Relaxed structures: MoSi2N4 on SnSb2Te4

In the stack, the two sheets are strained by up to about 3% to share a cell.

The stack (Mo7N28Sb6Si14Sn3Te12), relaxed in r2SCAN+rVV10:
70
Lattice="7.5674 0 0 3.7837 6.5535 0 0 0 35.5631" pbc="T T F"
Te 0 0 7.017
Te 3.784 2.184 7.016
Te 7.567 4.369 7.016
Sb 5.045 0 8.654
Sb 1.261 2.184 8.654
Sb 5.045 4.369 8.654
Te 2.523 0 10.635
Te 6.306 2.184 10.635
Te 2.522 4.369 10.635
Sn 0 0 12.528
Sn 3.784 2.185 12.531
Sn 7.567 4.369 12.53
Te 5.046 0 14.426
Te 1.261 2.184 14.427
Te 5.045 4.369 14.426
Sb 2.523 0 16.407
Sb 6.307 2.184 16.407
Sb 2.522 4.369 16.406
Te 0.001 0.001 18.048
Te 3.781 2.183 18.043
Te 7.569 4.37 18.047
N 6.254 0.482 21.592
N 1.391 1.419 21.588
N 4.094 2.355 21.602
N 6.795 3.289 21.593
N 9.5 4.227 21.588
N 4.635 5.162 21.59
N 7.336 6.101 21.59
Si 4.634 0.793 22.1
Si 7.336 1.73 22.097
Si 2.472 2.667 22.098
Si 5.175 3.603 22.1
Si 7.877 4.539 22.095
Si 10.58 5.475 22.096
Si 5.715 6.412 22.096
N 4.634 0.794 23.831
N 7.337 1.73 23.829
N 2.471 2.667 23.83
N 5.175 3.604 23.831
N 7.877 4.539 23.827
N 10.58 5.475 23.828
N 5.715 6.412 23.828
Mo 0.31 0.17 25.084
Mo 3.012 1.106 25.084
Mo 5.715 2.042 25.084
Mo 8.418 2.979 25.084
Mo 3.553 3.915 25.084
Mo 6.256 4.851 25.084
Mo 8.958 5.787 25.084
N 4.634 0.794 26.339
N 7.337 1.73 26.339
N 2.472 2.667 26.338
N 5.175 3.603 26.339
N 7.877 4.539 26.339
N 10.58 5.475 26.339
N 5.715 6.411 26.338
Si 4.634 0.793 28.071
Si 7.337 1.731 28.071
Si 2.473 2.667 28.071
Si 5.175 3.603 28.071
Si 7.877 4.54 28.071
Si 10.581 5.476 28.071
Si 5.715 6.412 28.071
N 6.256 0.482 28.578
N 1.391 1.419 28.578
N 4.094 2.354 28.578
N 6.797 3.291 28.578
N 9.499 4.227 28.578
N 4.634 5.163 28.578
N 7.337 6.099 28.578
